Relaxed surfaces of IrPt (P4/nmm)

Miller indices refer to the conventional cell with roughly a = 2.7 Å, c = 7.8 Å. A slab's termination, or an adsorbate's site, needn't be the most stable one. Unless it was free, the lattice is the bulk crystal's, which may come from another functional.

A (001) slab (4 Ir and 4 Pt atoms), relaxed in r2SCAN:
8
Lattice="2.744 0 0 0 2.744 0 0 0 27.9224" pbc="T T F"
Pt 2.058 2.058 7.22
Ir 0.686 0.686 9.131
Ir 2.058 2.058 10.941
Pt 0.686 0.686 12.918
Pt 2.058 2.058 15.004
Ir 0.686 0.686 16.981
Ir 2.058 2.058 18.792
Pt 0.686 0.686 20.702

A (001) slab with N added as an adsorbate (20 Ir, 1 N and 20 Pt atoms), relaxed in r2SCAN with the first 20 atoms held:
41
Lattice="2.744 5.4881 0 -5.4881 2.744 0 0 0 27.9224" pbc="T T F"
Pt -3.43 2.058 5.97
Pt -0.686 2.058 5.97
Pt -3.43 4.802 5.97
Pt -0.686 4.802 5.97
Pt 2.058 4.802 5.97
Ir -4.802 3.43 7.881
Ir -2.058 3.43 7.881
Ir 0.686 3.43 7.881
Ir -2.058 6.174 7.881
Ir 0.686 6.174 7.881
Ir -3.43 2.058 9.691
Ir -0.686 2.058 9.691
Ir -3.43 4.802 9.691
Ir -0.686 4.802 9.691
Ir 2.058 4.802 9.691
Pt -4.802 3.43 11.668
Pt -2.058 3.43 11.668
Pt 0.686 3.43 11.668
Pt -2.058 6.174 11.668
Pt 0.686 6.174 11.668
Pt -3.43 2.058 13.755
Pt -0.686 2.06 13.755
Pt -3.432 4.802 13.755
Pt -0.685 4.802 13.755
Pt 2.058 4.801 13.755
Ir -4.807 3.425 15.728
Ir -2.064 3.435 15.728
Ir 0.686 3.43 15.736
Ir -2.053 6.17 15.728
Ir 0.691 6.18 15.728
Ir -0.66 2.038 17.544
Ir -3.43 2.058 17.475
Ir -3.41 4.828 17.544
Ir -0.706 4.776 17.544
Ir 2.032 4.822 17.544
Pt -4.796 3.41 19.533
Pt -2.078 3.424 19.533
Pt 0.686 3.43 19.459
Pt -2.038 6.18 19.533
Pt 0.68 6.194 19.533
N -3.43 2.058 20.394

A (001) slab with N added as an adsorbate (20 Ir, 1 N and 20 Pt atoms), relaxed in r2SCAN with the first 20 atoms held:
41
Lattice="2.744 5.4881 0 -5.4881 2.744 0 0 0 27.9224" pbc="T T F"
Pt -3.43 2.058 5.97
Pt -0.686 2.058 5.97
Pt -3.43 4.802 5.97
Pt -0.686 4.802 5.97
Pt 2.058 4.802 5.97
Ir -4.802 3.43 7.881
Ir -2.058 3.43 7.881
Ir 0.686 3.43 7.881
Ir -2.058 6.174 7.881
Ir 0.686 6.174 7.881
Ir -3.43 2.058 9.691
Ir -0.686 2.058 9.691
Ir -3.43 4.802 9.691
Ir -0.686 4.802 9.691
Ir 2.058 4.802 9.691
Pt -4.802 3.43 11.668
Pt -2.058 3.43 11.668
Pt 0.686 3.43 11.668
Pt -2.058 6.174 11.668
Pt 0.686 6.174 11.668
Pt 2.058 4.802 13.747
Pt -3.432 2.054 13.76
Pt -0.691 2.063 13.752
Pt -3.425 4.797 13.752
Pt -0.684 4.806 13.76
Ir -4.796 3.438 15.73
Ir -2.058 3.43 15.741
Ir 0.68 3.422 15.73
Ir -2.066 6.188 15.729
Ir 0.694 6.16 15.729
Ir -0.689 2.053 17.521
Ir -3.427 4.807 17.521
Ir -3.457 2.074 17.552
Ir -0.659 4.786 17.552
Ir 2.058 4.802 17.563
Pt -2.058 3.43 19.436
Pt -2.04 6.157 19.448
Pt 0.668 6.191 19.448
Pt -4.809 3.347 19.612
Pt 0.693 3.513 19.612
N 0.686 2.058 20.753

A (001) slab with O added as an adsorbate (20 Ir, 1 O and 20 Pt atoms), relaxed in r2SCAN with the first 20 atoms held:
41
Lattice="2.744 5.4881 0 -5.4881 2.744 0 0 0 27.9224" pbc="T T F"
Pt -3.43 2.058 5.97
Pt -0.686 2.058 5.97
Pt -3.43 4.802 5.97
Pt -0.686 4.802 5.97
Pt 2.058 4.802 5.97
Ir -4.802 3.43 7.881
Ir -2.058 3.43 7.881
Ir 0.686 3.43 7.881
Ir -2.058 6.174 7.881
Ir 0.686 6.174 7.881
Ir -3.43 2.058 9.691
Ir -0.686 2.058 9.691
Ir -3.43 4.802 9.691
Ir -0.686 4.802 9.691
Ir 2.058 4.802 9.691
Pt -4.802 3.43 11.668
Pt -2.058 3.43 11.668
Pt 0.686 3.43 11.668
Pt -2.058 6.174 11.668
Pt 0.686 6.174 11.668
Pt -3.43 2.058 13.746
Pt -0.682 2.062 13.751
Pt -3.427 4.8 13.764
Pt -0.689 4.804 13.764
Pt 2.054 4.798 13.751
Ir -4.809 3.429 15.731
Ir -2.071 3.425 15.735
Ir 0.686 3.43 15.74
Ir -2.045 6.18 15.735
Ir 0.693 6.175 15.731
Ir -0.693 2.064 17.525
Ir 2.065 4.796 17.525
Ir -3.43 2.058 17.571
Ir -3.45 4.78 17.551
Ir -0.666 4.824 17.551
Pt -2.039 3.445 19.448
Pt 0.686 3.43 19.443
Pt -2.077 6.159 19.448
Pt -4.722 3.423 19.549
Pt 0.606 6.181 19.549
O -0.686 0.686 20.841

A (001) slab with O added as an adsorbate (20 Ir, 1 O and 20 Pt atoms), relaxed in r2SCAN with the first 20 atoms held:
41
Lattice="2.744 5.4881 0 -5.4881 2.744 0 0 0 27.9224" pbc="T T F"
Pt -3.43 2.058 5.97
Pt -0.686 2.058 5.97
Pt -3.43 4.802 5.97
Pt -0.686 4.802 5.97
Pt 2.058 4.802 5.97
Ir -4.802 3.43 7.881
Ir -2.058 3.43 7.881
Ir 0.686 3.43 7.881
Ir -2.058 6.174 7.881
Ir 0.686 6.174 7.881
Ir -3.43 2.058 9.691
Ir -0.686 2.058 9.691
Ir -3.43 4.802 9.691
Ir -0.686 4.802 9.691
Ir 2.058 4.802 9.691
Pt -4.802 3.43 11.668
Pt -2.058 3.43 11.668
Pt 0.686 3.43 11.668
Pt -2.058 6.174 11.668
Pt 0.686 6.174 11.668
Pt -3.43 2.058 13.754
Pt -0.685 2.061 13.752
Pt -3.433 4.803 13.752
Pt -0.683 4.801 13.752
Pt 2.057 4.799 13.752
Ir -4.804 3.423 15.726
Ir -2.065 3.432 15.726
Ir 0.686 3.43 15.737
Ir -2.051 6.172 15.726
Ir 0.688 6.181 15.726
Ir -3.43 2.058 17.493
Ir -0.647 2.027 17.552
Ir -3.399 4.841 17.552
Ir -0.717 4.763 17.552
Ir 2.019 4.833 17.552
Pt -4.792 3.439 19.476
Pt -2.049 3.42 19.476
Pt 0.686 3.43 19.473
Pt -2.067 6.184 19.476
Pt 0.676 6.165 19.476
O -3.43 2.058 20.597
